Relaxed surfaces of SrN3Zr2 (P-3m1)

Miller indices refer to the conventional cell with roughly a = 3.3 Å, c = 8.5 Å. A slab's termination, or an adsorbate's site, needn't be the most stable one. Unless it was free, the lattice is the bulk crystal's, which may come from another functional.

A (0001) slab (12 N, 4 Sr and 8 Zr atoms), relaxed in r2SCAN:
24
Lattice="3.3175 0 0 0 5.7461 0 0 0 32.5629" pbc="T T F"
Sr 0 0.116 7.831
N 1.659 4.863 9.474
N 0 1.85 9.634
Zr 0 3.79 10.527
Zr 1.659 0.979 10.661
N 1.659 2.894 11.977
N 0 5.716 12.014
Zr 1.659 4.785 13.331
Zr 0 1.928 13.356
N 1.659 0.961 14.486
N 0 3.827 14.482
Sr 0 0 16.281
Sr 1.659 2.873 16.281
N 0 1.919 18.08
N 1.659 4.785 18.077
Zr 1.659 0.962 19.232
Zr 0 3.818 19.207
N 0 0.03 20.549
N 1.659 2.852 20.585
Zr 1.659 4.767 21.902
Zr 0 1.956 22.035
N 0 3.896 22.929
N 1.659 0.883 23.089
Sr 0 5.63 24.732

A (0001) slab with Sr beyond the crystal's formula (6 N, 3 Sr and 4 Zr atoms), relaxed in r2SCAN:
13
Lattice="3.3175 0 0 -1.6588 2.8731 0 0 0 32.5629" pbc="T T F"
Sr 0 0 7.808
N 0 1.915 9.459
Zr 1.659 0.958 10.654
N 0 0 12.004
Zr 0 1.915 13.339
N 1.659 0.958 14.488
Sr 0 0 16.281
N 0 1.915 18.075
Zr 1.659 0.958 19.224
N 0 0 20.559
Zr 0 1.915 21.909
N 1.659 0.958 23.103
Sr 0 0 24.755
